Relaxed structures: P4132 Ta3Al2C(100) on P63/mmc Hf2S(0001)

3 cells of Ta3Al2C(100) on 15 of Hf2S(0001), with [011] along [11-20]; the film is strained by +1.4% and −2.5% in the plane and +0.6% along its normal. The learned potential PET-MAD placed the film on the substrate, for up to three pairs of terminations. DFT then relaxed up to 6 Å on each side of the interface, with the rest of the substrate held and the rest of the film rigid, and the same atoms of each slab alone.

The interface (42 Al, 21 C, 60 Hf, 30 S and 63 Ta atoms), relaxed in r2SCAN+rVV10:
216
Lattice="-10.0973 0 0 5.0486 -14.5741 0 0 0 38.4" pbc="T T F"
S -3.368 -11.663 7.544
S -0.002 -11.663 7.544
S 3.364 -11.663 7.544
S -5.051 -8.748 7.544
S -1.685 -8.748 7.544
S 1.681 -8.748 7.544
S -6.734 -5.834 7.544
S -3.368 -5.834 7.544
S -0.002 -5.834 7.544
S -8.416 -2.919 7.544
S -5.051 -2.919 7.544
S -1.685 -2.919 7.544
S -6.733 -0.004 7.544
S -3.368 -0.004 7.544
S -0.002 -0.004 7.544
Hf -5.048 -12.634 9.079
Hf -1.682 -12.634 9.079
Hf 1.684 -12.634 9.079
Hf -3.365 -9.719 9.079
Hf 0.001 -9.719 9.079
Hf 3.367 -9.719 9.079
Hf -5.048 -6.804 9.079
Hf -1.682 -6.804 9.079
Hf 1.684 -6.804 9.079
Hf -6.731 -3.889 9.079
Hf -3.365 -3.889 9.079
Hf 0.001 -3.889 9.079
Hf -8.414 -0.974 9.079
Hf -5.048 -0.974 9.079
Hf -1.682 -0.974 9.079
Hf -3.366 -13.603 11.488
Hf 0 -13.603 11.488
Hf 3.366 -13.603 11.488
Hf -5.049 -10.688 11.488
Hf -1.683 -10.688 11.488
Hf 1.683 -10.688 11.488
Hf -6.732 -7.773 11.488
Hf -3.366 -7.773 11.488
Hf 0 -7.773 11.488
Hf -5.049 -4.858 11.488
Hf -1.683 -4.858 11.488
Hf 1.683 -4.858 11.488
Hf -6.732 -1.944 11.488
Hf -3.366 -1.944 11.488
Hf 0 -1.944 11.488
S 5.016 -14.563 13.249
S -3.372 -11.623 13.247
S 0.025 -11.635 13.194
S -5.031 -8.777 13.245
S 1.724 -8.774 13.227
S -1.609 -8.738 13.198
S 0.071 -5.856 13.214
S -6.708 -5.799 13.241
S -3.357 -5.778 13.205
S -8.481 -2.943 13.216
S -1.758 -2.881 13.244
S -6.769 -0.026 13.197
S 3.426 -11.691 13.32
S -5.09 -2.901 13.297
S -3.37 -0.015 13.29
Hf -3.269 -7.74 14.814
Hf -3.322 -13.566 14.898
Hf -0.103 -13.544 14.875
Hf -1.612 -10.637 14.935
Hf -6.705 -7.739 14.94
Hf -1.544 -4.864 14.865
Hf 1.736 -10.764 14.993
Hf 0.167 -7.785 14.98
Hf -8.363 -4.891 15.025
Hf -5.029 -4.841 15.04
Hf -6.979 -2.002 14.964
Hf -0.139 -1.927 14.979
Hf 3.354 -13.672 15.122
Hf -4.947 -10.665 15.164
Hf -3.567 -1.872 15.171
Hf -6.121 -0.528 17.139
Hf -4.761 -6.996 17.209
Hf -1.614 -6.837 17.193
Hf 3.245 -9.493 17.307
Hf -3.006 -9.391 17.293
Hf -2.82 -4.09 17.271
Hf -9.235 -0.312 17.317
Hf 0.074 -9.766 17.367
Hf 1.131 -12.933 17.507
Hf -1.927 -12.171 17.506
Hf 0.673 -3.389 17.534
Hf 4.107 -12.53 17.838
Hf -7.58 -6.375 17.777
Hf -1.961 -1.097 17.838
Hf -5.931 -3.747 18.037
C -0.086 -11.418 18.78
C 0.078 -1.676 18.855
C -5.538 -6.021 18.956
Ta -4.904 -10.424 19.232
Ta 0.008 -5.66 19.216
Ta -4.744 -0.9 19.332
Al 1.221 -8.239 19.413
Al -3.736 -13.12 19.474
Ta 2.074 -10.925 19.555
Ta -3.163 -5.988 19.564
Ta -7.842 -1.329 19.564
Al -3.739 -3.343 19.681
Al 2.255 -13.669 20.059
Ta -0.758 -12.963 20.136
Ta -5.937 -8.013 20.06
Al -8.047 -4.057 20.141
Ta -0.902 -3.185 20.105
Al -2.974 -8.762 20.166
Ta -0.353 -0.424 20.632
Ta -0.464 -10.173 20.672
C -1.376 -5.271 20.732
C -6.34 -10.085 20.754
C -6.267 -0.426 20.762
Ta -5.527 -5.283 20.932
Al 1.952 -6.493 21.147
Al -3.019 -11.319 21.161
Al -2.962 -1.528 21.246
Ta -5.856 -12.166 21.31
Ta -0.879 -7.348 21.281
Ta -5.914 -2.503 21.354
Ta -2.881 -14.206 21.958
Al 1.307 -12.077 22.044
Ta 2.116 -9.319 21.965
Ta -2.902 -4.468 22.045
Al -3.794 -7.2 22.089
Al -8.807 -2.359 22.063
Ta 0.046 -14.565 22.513
C -5.006 -13.808 22.48
Ta -5.036 -9.698 22.517
C 0.005 -8.977 22.471
Ta -0.01 -4.861 22.476
C -5.022 -4.029 22.594
Al -1.221 -12.049 22.884
Al -6.317 -7.188 22.906
Al -1.201 -2.326 22.91
Ta 2.987 -14.164 23.072
Ta -2.104 -9.335 23.061
Ta -7.186 -4.463 23.104
Ta -4.164 -12.194 23.72
Ta 0.842 -7.346 23.718
Ta -4.153 -2.455 23.774
Al 3.074 -11.368 23.871
Al -1.982 -6.52 23.881
Al -7.023 -1.648 23.889
Ta 0.466 -10.15 24.284
C -3.771 -10.143 24.28
Ta -4.593 -5.293 24.302
C 1.247 -5.296 24.281
Ta -9.622 -0.434 24.281
C -3.745 -0.403 24.292
Al -1.968 -13.778 24.697
Al 3.08 -8.919 24.697
Al -1.969 -4.061 24.697
Ta 0.871 -12.953 24.854
Ta -4.178 -8.095 24.854
Ta 0.871 -3.237 24.854
Ta -2.112 -10.965 25.499
Ta -7.16 -6.107 25.499
Ta -2.111 -1.249 25.499
Al 3.792 -13.106 25.669
Al -1.257 -8.248 25.669
Al -6.305 -3.39 25.669
Ta -5.046 -10.575 26.049
Ta 0.003 -5.717 26.049
Ta -5.046 -0.859 26.049
C 0.002 -11.338 26.07
C -5.047 -6.479 26.07
C 0.002 -1.621 26.07
Al -3.783 -13.101 26.454
Al 1.265 -8.243 26.454
Al -3.783 -3.385 26.454
Ta 2.115 -10.954 26.634
Ta -2.933 -6.096 26.634
Ta -7.982 -1.238 26.634
Ta -0.861 -12.945 27.262
Ta -5.91 -8.087 27.262
Ta -0.861 -3.229 27.262
Al 1.981 -13.751 27.447
Al -3.068 -8.893 27.447
Al -8.117 -4.035 27.447
C -6.323 -10.156 27.829
C -1.275 -5.298 27.829
C -6.323 -0.44 27.829
Ta -0.469 -10.141 27.869
Ta -5.518 -5.283 27.869
Ta -0.469 -0.425 27.869
Ta 4.207 -12.215 28.333
Al -3.05 -11.352 28.253
Ta -0.842 -7.357 28.333
Al 1.999 -6.494 28.253
Ta -5.89 -2.499 28.333
Al -3.05 -1.636 28.253
Ta -2.983 -14.196 29.032
Ta 2.066 -9.338 29.032
Ta -2.983 -4.48 29.032
Al 1.258 -12.026 29.33
Al -3.79 -7.168 29.33
Al -8.839 -2.31 29.33
Ta 0.069 -14.562 29.428
Ta -4.979 -9.704 29.428
Ta 0.069 -4.846 29.428
C -5.033 -13.837 29.709
C 0.016 -8.979 29.709
C -5.033 -4.121 29.709
Ta 3.002 -14.15 30.105
Al -1.41 -12.14 30.117
Ta -2.046 -9.291 30.105
Al -6.459 -7.282 30.117
Ta -7.095 -4.434 30.105
Al -1.41 -2.424 30.117
Ta -4.253 -12.12 30.64
Ta 0.796 -7.262 30.64
Ta -4.253 -2.404 30.64
Al 3.255 -11.245 30.896
Al -1.793 -6.387 30.896
Al -6.842 -1.529 30.896

The strained slab of P4132 Ta3Al2C(100) alone (42 Al, 21 C and 63 Ta atoms), relaxed in r2SCAN+rVV10:
126
Lattice="-10.0973 0 0 5.0486 -14.5741 0 0 0 25.6" pbc="T T F"
C 0.262 -11.31 6.887
C -4.88 -6.442 6.88
Ta -4.92 -10.487 7.007
Ta 0.051 -5.7 6.98
Ta -4.853 -0.744 7.022
Al -3.826 -13.063 7.08
Al 1.235 -8.204 7.096
Al -3.857 -3.349 7.102
Ta 2.195 -10.81 7.239
Ta -2.936 -6.008 7.28
C 0.603 -2.103 7.293
Ta -7.81 -0.995 7.25
Ta -0.791 -12.834 7.725
Ta -5.889 -7.989 7.723
Ta -1.011 -3.271 7.787
Al -8.193 -3.847 7.888
Al 2.14 -13.697 7.995
Al -2.985 -8.844 8.03
C -6.284 -10.06 8.472
Ta -5.456 -5.258 8.55
C -1.297 -5.279 8.495
C -6.213 -0.309 8.487
Ta -0.351 -10.139 8.562
Ta -0.272 -0.467 8.556
Al -3.018 -11.325 8.877
Al 1.996 -6.41 8.85
Al -2.998 -1.597 8.877
Ta -5.876 -12.171 9.011
Ta -0.839 -7.337 9.027
Ta -5.896 -2.441 9.003
Ta -2.825 -14.169 9.688
Ta 2.178 -9.321 9.668
Ta -2.918 -4.482 9.696
Al 1.338 -12.031 9.836
Al -3.756 -7.176 9.855
Al -8.764 -2.301 9.853
Ta 0.101 -14.515 10.225
C -4.968 -13.753 10.211
Ta -4.988 -9.668 10.233
Ta 0.041 -4.818 10.225
C -5.021 -4.022 10.239
C 0.066 -8.897 10.256
Al -1.195 -12.015 10.606
Al -6.291 -7.154 10.591
Al -1.209 -2.313 10.599
Ta 2.997 -14.157 10.806
Ta -2.077 -9.301 10.823
Ta -7.163 -4.425 10.796
Ta -4.154 -12.175 11.455
Ta 0.894 -7.308 11.461
Ta -4.159 -2.446 11.459
Al 3.118 -11.343 11.607
Al -1.944 -6.487 11.618
Al -6.973 -1.62 11.611
C -3.75 -10.123 12.011
Ta 0.498 -10.133 12.01
Ta -4.575 -5.272 12.002
C 1.293 -5.26 12.014
Ta -9.598 -0.422 11.99
C -3.729 -0.401 12.011
Al -1.937 -13.752 12.421
Al -6.986 -8.894 12.421
Al -1.937 -4.036 12.421
Ta 0.902 -12.928 12.578
Ta -4.147 -8.069 12.578
Ta 0.902 -3.211 12.578
Ta -2.08 -10.939 13.223
Ta -7.129 -6.081 13.223
Ta -2.08 -1.223 13.223
Al 3.823 -13.081 13.393
Al -1.225 -8.223 13.393
Al -6.274 -3.365 13.393
C 0.033 -11.312 13.794
Ta -5.015 -10.55 13.774
C -5.016 -6.454 13.794
Ta 0.034 -5.692 13.774
C 0.033 -1.596 13.794
Ta -5.015 -0.834 13.774
Al -3.752 -13.076 14.178
Al 1.296 -8.218 14.178
Al -3.752 -3.36 14.178
Ta 2.147 -10.929 14.358
Ta -2.902 -6.071 14.358
Ta -7.951 -1.213 14.358
Ta -0.83 -12.92 14.986
Ta -5.878 -8.062 14.986
Ta -0.83 -3.204 14.986
Al 2.012 -13.726 15.172
Al -3.037 -8.868 15.172
Al -8.085 -4.01 15.172
C -6.292 -10.13 15.553
Ta -0.438 -10.115 15.594
Ta -5.487 -5.257 15.594
C -1.244 -5.272 15.553
C -6.292 -0.414 15.553
Ta -0.438 -0.399 15.594
Al -3.019 -11.327 15.978
Al 2.03 -6.469 15.978
Al -3.019 -1.611 15.978
Ta -5.859 -12.19 16.058
Ta -0.811 -7.332 16.058
Ta -5.859 -2.474 16.058
Ta -2.952 -14.171 16.756
Ta 2.097 -9.313 16.756
Ta -2.952 -4.455 16.756
Al 1.289 -12.001 17.054
Al -3.759 -7.143 17.054
Al -8.808 -2.285 17.054
Ta 0.101 -14.536 17.152
Ta -4.948 -9.678 17.152
Ta 0.101 -4.82 17.152
C -5.002 -13.812 17.434
C 0.047 -8.954 17.434
C -5.002 -4.096 17.434
Ta 3.033 -14.124 17.829
Al -1.379 -12.115 17.841
Ta -2.015 -9.266 17.829
Al -6.428 -7.257 17.841
Ta -7.064 -4.408 17.829
Al -1.379 -2.399 17.841
Ta -4.221 -12.094 18.364
Ta 0.827 -7.236 18.364
Ta -4.221 -2.378 18.364
Al 3.287 -11.22 18.621
Al -1.762 -6.362 18.621
Al -6.811 -1.504 18.621

The interface (42 Al, 21 C, 60 Hf, 30 S and 63 Ta atoms), relaxed in r2SCAN+rVV10:
216
Lattice="-10.0973 0 0 5.0486 -14.5741 0 0 0 38.4" pbc="T T F"
S -3.368 -11.663 7.654
S -0.002 -11.663 7.654
S 3.364 -11.663 7.654
S -5.051 -8.748 7.654
S -1.685 -8.748 7.654
S 1.681 -8.748 7.654
S -6.734 -5.834 7.654
S -3.368 -5.834 7.654
S -0.002 -5.834 7.654
S -8.416 -2.919 7.654
S -5.051 -2.919 7.654
S -1.685 -2.919 7.654
S -6.733 -0.004 7.654
S -3.368 -0.004 7.654
S -0.002 -0.004 7.654
Hf -5.048 -12.634 9.189
Hf -1.682 -12.634 9.189
Hf 1.684 -12.634 9.189
Hf -3.365 -9.719 9.189
Hf 0.001 -9.719 9.189
Hf 3.367 -9.719 9.189
Hf -5.048 -6.804 9.189
Hf -1.682 -6.804 9.189
Hf 1.684 -6.804 9.189
Hf -6.731 -3.889 9.189
Hf -3.365 -3.889 9.189
Hf 0.001 -3.889 9.189
Hf -8.414 -0.974 9.189
Hf -5.048 -0.974 9.189
Hf -1.682 -0.974 9.189
Hf -3.366 -13.603 11.599
Hf 0 -13.603 11.599
Hf 3.366 -13.603 11.599
Hf -5.049 -10.688 11.599
Hf -1.683 -10.688 11.599
Hf 1.683 -10.688 11.599
Hf -6.732 -7.773 11.599
Hf -3.366 -7.773 11.599
Hf 0 -7.773 11.599
Hf -5.049 -4.858 11.599
Hf -1.683 -4.858 11.599
Hf 1.683 -4.858 11.599
Hf -6.732 -1.944 11.599
Hf -3.366 -1.944 11.599
Hf 0 -1.944 11.599
S -5.055 -14.52 13.333
S 0.043 -11.708 13.316
S 3.363 -11.646 13.338
S -4.972 -8.75 13.302
S -1.642 -8.757 13.321
S 1.686 -8.75 13.288
S -6.748 -5.785 13.339
S 0.003 -5.84 13.345
S -8.439 -2.889 13.343
S -3.364 -11.656 13.353
S -3.392 -5.831 13.372
S -1.738 -2.908 13.388
S -3.358 -0.068 13.378
S -6.774 -0.019 13.404
S -5.079 -2.921 13.468
Hf -6.642 -7.816 14.929
Hf -1.546 -10.737 15.014
Hf -0.077 -1.818 15.045
Hf 0.029 -13.728 15.085
Hf 3.323 -13.558 15.086
Hf -5.079 -10.627 15.077
Hf 1.658 -10.621 15.058
Hf -3.187 -7.766 15.102
Hf 0.053 -7.833 15.076
Hf -1.687 -4.907 15.084
Hf 1.622 -4.759 15.083
Hf -3.426 -13.526 15.165
Hf -5.157 -4.913 15.193
Hf -6.895 -1.97 15.206
Hf -3.381 -2.091 15.351
Hf 2.056 -6.76 17.077
Hf -3.149 -9.97 17.273
Hf -1.504 -12.708 17.362
Hf 1.554 -12.37 17.401
Hf -4.878 -7.191 17.364
Hf -0.355 -3.474 17.355
Hf 3.147 -9.602 17.509
Hf -5.37 -12.468 17.563
Hf -3.332 -4.596 17.599
Hf -1.808 -0.614 17.644
Hf -1.014 -6.592 17.707
Hf -5.461 -1.288 17.722
Hf -8.668 -0.823 17.703
Hf -0.108 -9.616 17.855
Hf -6.421 -4.324 18.144
Ta -3.292 -2.38 19.304
Al 0.892 -14.181 19.436
Ta -3.292 -11.996 19.403
Al 0.933 -4.715 19.378
Al -4.486 -9.426 19.522
Ta 1.579 -7.431 19.456
C -5.483 -2.779 19.509
C -0.523 -7.804 19.571
C -5.342 -12.363 19.754
Al -1.811 -14.301 19.947
Ta -0.424 -11.778 19.901
Ta -0.477 -2.093 19.913
Ta -5.678 -6.942 19.996
Al -1.721 -4.631 19.994
Ta 2.708 -12.192 20.223
Ta -2.603 -7.335 20.189
Ta -7.57 -2.413 20.216
Al 3.211 -9.477 20.343
Ta -4.643 -14.192 20.834
Ta -4.668 -4.393 20.829
Ta 0.348 -9.309 21.013
Al -2.445 -10.087 21.108
Al -7.458 -5.249 21.125
Al -2.358 -0.405 21.064
Ta -5.037 -1.6 21.428
C 0.931 -11.358 21.482
Ta -0.049 -6.516 21.502
C -4.199 -6.446 21.455
C -9.201 -1.653 21.515
Ta -5.015 -11.361 21.651
Al -2.39 -12.598 21.941
Al -2.416 -2.888 21.911
Al 2.604 -7.69 22.03
Ta 0.462 -13.406 22.112
Ta 0.427 -3.713 22.095
Ta -4.622 -8.515 22.159
Ta -2.582 -5.695 22.675
Ta -7.587 -0.83 22.686
Ta 2.481 -10.571 22.759
Al 3.356 -13.279 22.881
Al -1.721 -8.402 22.884
Al -6.733 -3.514 22.86
Ta -0.429 -10.934 23.299
C -5.491 -10.108 23.343
Ta -5.493 -6.048 23.264
C -0.462 -5.313 23.277
Ta -0.433 -1.221 23.265
C -5.478 -0.458 23.266
Al -4.221 -13.273 23.66
Al 0.782 -8.404 23.704
Al -4.227 -3.541 23.651
Ta -3.364 -10.53 23.889
Ta 1.656 -5.677 23.862
Ta -3.368 -0.831 23.861
Ta -1.288 -13.414 24.495
Ta -6.358 -8.537 24.538
Ta -1.299 -3.692 24.485
Al 1.553 -12.576 24.669
Al -3.495 -7.718 24.669
Al -8.544 -2.86 24.669
Ta -5.945 -11.359 25.069
C -1.69 -11.36 25.07
C -6.739 -6.502 25.07
Ta -0.896 -6.501 25.069
Ta -5.945 -1.643 25.069
C -1.69 -1.644 25.07
Al 1.553 -10.132 25.467
Al -3.496 -5.274 25.467
Al -8.544 -0.415 25.467
Ta 3.761 -14.163 25.629
Ta -1.288 -9.305 25.629
Ta -6.336 -4.447 25.629
Ta -3.372 -12.183 26.235
Ta 1.677 -7.325 26.235
Ta -3.372 -2.467 26.235
Al 0.828 -14.305 26.451
Al -4.221 -9.447 26.451
Al 0.828 -4.589 26.451
C -5.5 -12.593 26.838
Ta -0.425 -11.779 26.841
C -0.452 -7.735 26.838
Ta -5.474 -6.921 26.841
C -5.5 -2.877 26.838
Ta -0.425 -2.063 26.841
Al -1.691 -14.296 27.234
Al -6.74 -9.438 27.234
Al -1.691 -4.58 27.234
Ta 2.481 -12.146 27.42
Ta -2.568 -7.288 27.42
Ta -7.616 -2.43 27.42
Ta -4.574 -14.185 28.007
Ta 0.475 -9.327 28.007
Ta -4.574 -4.469 28.007
Al -2.418 -10.112 28.212
Al -7.467 -5.254 28.212
Al -2.418 -0.396 28.212
Ta -4.998 -11.378 28.536
Ta 0.051 -6.52 28.536
Ta -4.998 -1.662 28.536
C 0.922 -11.386 28.685
C -4.127 -6.527 28.685
C -9.175 -1.67 28.685
Al -2.401 -12.575 29.052
Al 2.648 -7.717 29.052
Al -2.401 -2.859 29.052
Ta 0.35 -13.435 29.157
Ta -4.698 -8.577 29.157
Ta 0.35 -3.719 29.157
Ta 2.683 -10.452 29.813
Ta -2.365 -5.594 29.813
Ta -7.414 -0.736 29.813
Al 3.197 -13.267 30.146
Ta -0.487 -10.857 30.119
Al -1.851 -8.409 30.146
Ta -5.536 -5.999 30.119
Al -6.9 -3.551 30.146
Ta -0.487 -1.141 30.119
C -5.415 -10.253 30.394
C -0.367 -5.395 30.394
C -5.415 -0.537 30.394
Al -4.231 -13.342 30.776
Ta -3.492 -10.633 30.797
Al 0.817 -8.483 30.776
Ta 1.556 -5.775 30.797
Al -4.231 -3.625 30.776
Ta -3.492 -0.917 30.797

The strained slab of P4132 Ta3Al2C(100) alone (42 Al, 21 C and 63 Ta atoms), relaxed in r2SCAN+rVV10:
126
Lattice="-10.0973 0 0 5.0486 -14.5741 0 0 0 25.6" pbc="T T F"
Al 0.792 -14.224 7.049
Al -4.256 -9.366 7.049
Al 0.792 -4.508 7.049
Ta -3.506 -12.076 7.051
Ta 1.543 -7.218 7.051
Ta -3.506 -2.36 7.051
C -5.434 -12.429 7.448
C -0.386 -7.571 7.448
C -5.434 -2.713 7.448
Al -1.862 -14.298 7.728
Ta -0.492 -11.849 7.744
Al 3.186 -9.44 7.728
Ta -5.541 -6.991 7.744
Al -1.862 -4.582 7.728
Ta -0.492 -2.133 7.744
Ta 2.654 -12.248 8.066
Ta -2.394 -7.39 8.066
Ta -7.443 -2.532 8.066
Ta -4.699 -14.16 8.648
Ta 0.349 -9.302 8.648
Ta -4.699 -4.444 8.648
Al -2.434 -10.13 8.803
Al -7.482 -5.272 8.803
Al -2.434 -0.414 8.803
C 0.903 -11.338 9.184
C -4.146 -6.48 9.184
C -9.195 -1.622 9.184
Ta -5.008 -11.332 9.306
Ta 0.041 -6.474 9.306
Ta -5.008 -1.616 9.306
Al -2.438 -12.593 9.644
Al 2.611 -7.735 9.644
Al -2.438 -2.877 9.644
Ta 0.44 -13.396 9.856
Ta -4.609 -8.538 9.856
Ta 0.44 -3.68 9.856
Ta 2.472 -10.572 10.429
Ta -2.576 -5.714 10.429
Ta -7.625 -0.856 10.429
Al 3.341 -13.274 10.622
Al -1.708 -8.416 10.622
Al -6.756 -3.558 10.622
Ta -0.448 -10.93 11.005
C -5.526 -10.125 11.03
Ta -5.497 -6.072 11.005
C -0.478 -5.267 11.03
Ta -0.448 -1.214 11.005
C -5.526 -0.409 11.03
Al -4.24 -13.265 11.399
Al 0.809 -8.406 11.399
Al -4.24 -3.548 11.399
Ta -3.383 -10.538 11.61
Ta 1.666 -5.679 11.61
Ta -3.383 -0.821 11.61
Ta -1.312 -13.402 12.252
Ta -6.36 -8.544 12.252
Ta -1.312 -3.686 12.252
Al 1.545 -12.573 12.402
Al -3.503 -7.715 12.402
Al -8.552 -2.857 12.402
Ta -5.953 -11.356 12.802
C -1.698 -11.357 12.803
C -6.747 -6.499 12.803
Ta -0.904 -6.498 12.802
Ta -5.953 -1.64 12.802
C -1.698 -1.641 12.803
Al 1.545 -10.128 13.2
Al -3.504 -5.27 13.2
Al -8.552 -0.412 13.2
Ta 3.753 -14.16 13.362
Ta -1.296 -9.302 13.362
Ta -6.344 -4.444 13.362
Ta -3.38 -12.18 13.967
Ta 1.669 -7.322 13.967
Ta -3.38 -2.464 13.967
Al 0.82 -14.301 14.184
Al -4.229 -9.443 14.184
Al 0.82 -4.585 14.184
C -5.508 -12.59 14.571
Ta -0.433 -11.775 14.574
C -0.46 -7.732 14.571
Ta -5.482 -6.917 14.574
C -5.508 -2.874 14.571
Ta -0.433 -2.059 14.574
Al -1.699 -14.293 14.967
Al -6.748 -9.435 14.967
Al -1.699 -4.577 14.967
Ta 2.473 -12.142 15.153
Ta -2.576 -7.284 15.153
Ta -7.624 -2.426 15.153
Ta -4.582 -14.181 15.74
Ta 0.467 -9.323 15.74
Ta -4.582 -4.465 15.74
Al -2.426 -10.109 15.945
Al -7.475 -5.251 15.945
Al -2.426 -0.393 15.945
Ta -5.006 -11.375 16.269
Ta 0.043 -6.517 16.269
Ta -5.006 -1.659 16.269
C 0.914 -11.382 16.418
C -4.135 -6.524 16.418
C -9.183 -1.666 16.418
Al -2.409 -12.572 16.785
Al 2.64 -7.714 16.785
Al -2.409 -2.856 16.785
Ta 0.342 -13.431 16.89
Ta -4.706 -8.573 16.89
Ta 0.342 -3.715 16.89
Ta 2.675 -10.448 17.546
Ta -2.373 -5.59 17.546
Ta -7.422 -0.732 17.546
Al 3.189 -13.264 17.879
Ta -0.495 -10.853 17.852
Al -1.859 -8.406 17.879
Ta -5.544 -5.995 17.852
Al -6.908 -3.548 17.879
Ta -0.495 -1.137 17.852
C -5.423 -10.25 18.127
C -0.375 -5.392 18.127
C -5.423 -0.534 18.127
Al -4.239 -13.338 18.509
Ta -3.5 -10.63 18.53
Al 0.809 -8.48 18.509
Ta 1.548 -5.772 18.53
Al -4.239 -3.622 18.509
Ta -3.5 -0.914 18.53
